Relaxed surfaces of Ga4SSe3 (P-6m2)

Miller indices refer to the conventional cell with roughly a = 7.4 Å, c = 15.6 Å. A slab's termination, or an adsorbate's site, needn't be the most stable one. Unless it was free, the lattice is the bulk crystal's, which may come from another functional.

A (0001) slab (16 Ga, 4 S and 12 Se atoms), relaxed in r2SCAN+rVV10 with the first 16 atoms held:
32
Lattice="7.3763 0 0 -3.6881 6.388 0 0 0 26.4773" pbc="T T F"
Ga 3.688 2.129 10.565
Ga 0 2.162 10.57
Ga -1.816 5.307 10.57
Ga 1.816 5.307 10.57
S 0 4.259 11.599
Se 1.845 1.065 11.737
Se 5.531 1.065 11.737
Se 3.688 4.257 11.737
Se 0 2.134 14.746
Se -1.84 5.321 14.746
Se 1.84 5.321 14.746
S 3.688 2.129 14.876
Ga 0 0 15.912
Ga 3.688 0.036 15.911
Ga 1.875 3.176 15.911
Ga 5.501 3.176 15.911
Se 1.844 1.064 6.954
Se 5.533 1.064 6.954
Se 3.688 4.259 6.954
S 0 4.259 7.1
Ga 3.688 2.129 8.137
Ga 0 2.16 8.136
Ga -1.817 5.308 8.136
Ga 1.817 5.308 8.136
Ga 0 0 18.34
Ga 3.688 0.034 18.345
Ga 1.874 3.177 18.345
Ga 5.503 3.177 18.345
S 3.688 2.129 19.387
Se 0 2.13 19.523
Se -1.843 5.323 19.523
Se 1.843 5.323 19.523

A (0001) slab (32 Ga, 8 S and 24 Se atoms), relaxed in r2SCAN+rVV10 with the first 32 atoms held:
64
Lattice="7.3763 0 0 -3.6881 6.388 0 0 0 42.0236" pbc="T T F"
Se 0 2.134 14.746
Se -1.84 5.321 14.746
Se 1.84 5.321 14.746
S 3.688 2.129 14.876
Ga 0 0 15.912
Ga 3.688 0.036 15.911
Ga 1.875 3.176 15.911
Ga 5.501 3.176 15.911
Ga 0 0 18.341
Ga 3.688 0.036 18.342
Ga 1.875 3.176 18.342
Ga 5.501 3.176 18.342
S 3.688 2.129 19.378
Se 0 2.134 19.507
Se -1.84 5.321 19.507
Se 1.84 5.321 19.507
Se 1.845 1.065 22.516
Se 5.531 1.065 22.516
Se 3.688 4.257 22.516
S 0 4.259 22.654
Ga 3.688 2.129 23.688
Ga 0 2.162 23.683
Ga -1.816 5.307 23.683
Ga 1.816 5.307 23.683
Ga 3.688 2.129 26.111
Ga 0 2.162 26.116
Ga -1.816 5.307 26.116
Ga 1.816 5.307 26.116
S 0 4.259 27.145
Se 1.845 1.065 27.283
Se 5.531 1.065 27.283
Se 3.688 4.257 27.283
Se 1.844 1.064 6.715
Se 5.533 1.064 6.715
Se 3.688 4.259 6.715
S 0 4.259 6.878
Ga 3.688 2.129 7.898
Ga 0 2.155 7.904
Ga -1.822 5.311 7.904
Ga 1.822 5.311 7.904
Ga 3.688 2.129 10.327
Ga 0 2.158 10.338
Ga -1.819 5.309 10.338
Ga 1.819 5.309 10.338
S 0 4.259 11.372
Se 1.847 1.066 11.518
Se 5.53 1.066 11.518
Se 3.688 4.256 11.518
Se 0 2.133 30.512
Se -1.841 5.321 30.512
Se 1.841 5.321 30.512
S 3.688 2.129 30.658
Ga 0 0 31.692
Ga 3.688 0.031 31.695
Ga 1.871 3.179 31.695
Ga 5.506 3.179 31.695
Ga 0 0 34.123
Ga 3.688 0.027 34.128
Ga 1.868 3.18 34.128
Ga 5.509 3.18 34.128
S 3.688 2.129 35.157
Se 0 2.128 35.312
Se -1.846 5.324 35.312
Se 1.846 5.324 35.312
